Relaxed crystal structures

AgRuO3 (R-3c), relaxed in r2SCAN:
{"group": "R-3c", "cell": {"a": 5.39, "c": 13.288}, "sites": [["Ag", "6a", 0, 0, 0.25], ["Ru", "6b", 0, 0, 0], ["O", "18e", 0.4218, 0, 0.25]]}

SrReO3 (R-3c), relaxed in r2SCAN:
{"group": "R-3c", "cell": {"a": 5.642, "c": 13.599}, "sites": [["Sr", "6a", 0, 0, 0.25], ["Re", "6b", 0, 0, 0], ["O", "18e", 0.4535, 0, 0.25]]}

PbReO3 (R-3c), relaxed in r2SCAN:
{"group": "R-3c", "cell": {"a": 5.68, "c": 13.677}, "sites": [["Pb", "6a", 0, 0, 0.25], ["Re", "6b", 0, 0, 0], ["O", "18e", 0.4537, 0, 0.25]]}

CaReO3 (R-3c), relaxed in r2SCAN:
{"group": "R-3c", "cell": {"a": 5.572, "c": 13.145}, "sites": [["Ca", "6a", 0, 0, 0.25], ["Re", "6b", 0, 0, 0], ["O", "18e", 0.4151, 0, 0.25]]}

AcMoO3 (R-3c), relaxed in r2SCAN:
{"group": "R-3c", "cell": {"a": 5.877, "c": 13.76}, "sites": [["Ac", "6a", 0, 0, 0.25], ["Mo", "6b", 0, 0, 0], ["O", "18e", 0.429, 0, 0.25]]}

LaWO3 (R-3c), relaxed in r2SCAN:
{"group": "R-3c", "cell": {"a": 5.847, "c": 13.184}, "sites": [["La", "6a", 0, 0, 0.25], ["W", "6b", 0, 0, 0], ["O", "18e", 0.414, 0, 0.25]]}
